Relaxed crystal structures

LuHgIn (P63mc), relaxed in r2SCAN:
{"group": "P6_3mc", "cell": {"a": 4.74, "c": 7.356}, "sites": [["Lu", "2a", 0, 0, 0], ["Hg", "2b", "1/3", "2/3", 0.1802], ["In", "2b", "1/3", "2/3", 0.7784]]}

LuCuZnIn (F-43m), relaxed in r2SCAN:
{"group": "F-43m", "cell": {"a": 6.586}, "sites": [["Lu", "4a", 0, 0, 0], ["In", "4b", 0.5, 0.5, 0.5], ["Cu", "4c", 0.25, 0.25, 0.25], ["Zn", "4d", 0.75, 0.75, 0.75]]}

LuAgCdIn (F-43m), relaxed in r2SCAN:
{"group": "F-43m", "cell": {"a": 6.973}, "sites": [["Lu", "4a", 0, 0, 0], ["In", "4b", 0.5, 0.5, 0.5], ["Ag", "4c", 0.25, 0.25, 0.25], ["Cd", "4d", 0.75, 0.75, 0.75]]}

LuCdIn2 (P4/mmm), relaxed in r2SCAN:
{"group": "P4/mmm", "cell": {"a": 4.545, "c": 4.455}, "sites": [["Lu", "1a", 0, 0, 0], ["Cd", "1c", 0.5, 0.5, 0], ["In", "2e", 0, 0.5, 0.5]]}

LuZnIn2 (P4/mmm), relaxed in PBEsol:
{"group": "P4/mmm", "cell": {"a": 4.37, "c": 4.358}, "sites": [["Lu", "1a", 0, 0, 0], ["Zn", "1c", 0.5, 0.5, 0], ["In", "2e", 0, 0.5, 0.5]]}

LuCd2In (P4/mmm), relaxed in PBEsol:
{"group": "P4/mmm", "cell": {"a": 4.416, "c": 4.536}, "sites": [["Lu", "1a", 0, 0, 0], ["In", "1c", 0.5, 0.5, 0], ["Cd", "2e", 0, 0.5, 0.5]]}

LuMgIn2 (P4/mmm), relaxed in PBEsol:
{"group": "P4/mmm", "cell": {"a": 4.528, "c": 4.37}, "sites": [["Lu", "1a", 0, 0, 0], ["Mg", "1c", 0.5, 0.5, 0], ["In", "2e", 0, 0.5, 0.5]]}

LuMgIn2 (P4/mmm), relaxed in r2SCAN:
{"group": "P4/mmm", "cell": {"a": 4.565, "c": 4.405}, "sites": [["Lu", "1a", 0, 0, 0], ["Mg", "1c", 0.5, 0.5, 0], ["In", "2e", 0, 0.5, 0.5]]}

LuMgInGa (Pmmm), relaxed in PBEsol:
{"group": "Pmmm", "cell": {"a": 4.351, "b": 4.478, "c": 4.232}, "sites": [["Lu", "1a", 0, 0, 0], ["Mg", "1f", 0.5, 0.5, 0], ["In", "1g", 0, 0.5, 0.5], ["Ga", "1d", 0.5, 0, 0.5]]}

LuMgIn (P-62m), relaxed in r2SCAN:
{"group": "P-62m", "cell": {"a": 7.381, "c": 4.605}, "sites": [["Lu", "3f", 0.5627, 0, 0], ["Mg", "3g", 0.2415, 0, 0.5], ["In", "2d", "1/3", "2/3", 0.5], ["In", "1a", 0, 0, 0]]}

LuHgIn2 (P4/mmm), relaxed in r2SCAN:
{"group": "P4/mmm", "cell": {"a": 4.528, "c": 4.501}, "sites": [["Lu", "1a", 0, 0, 0], ["Hg", "1c", 0.5, 0.5, 0], ["In", "2e", 0, 0.5, 0.5]]}

LuMgIn2 (I4/mmm), relaxed in r2SCAN:
{"group": "I4/mmm", "cell": {"a": 4.569, "c": 8.967}, "sites": [["Lu", "2a", 0, 0, 0], ["Mg", "2b", 0, 0, 0.5], ["In", "4d", 0, 0.5, 0.25]]}

LuMgIn2 (Cmcm), relaxed in r2SCAN:
{"group": "Cmcm", "cell": {"a": 6.65, "b": 10.748, "c": 5.191}, "sites": [["Lu", "4c", 0, 0.3464, 0.25], ["Mg", "4c", 0, 0.8409, 0.25], ["In", "8g", 0.2362, 0.093, 0.25]]}
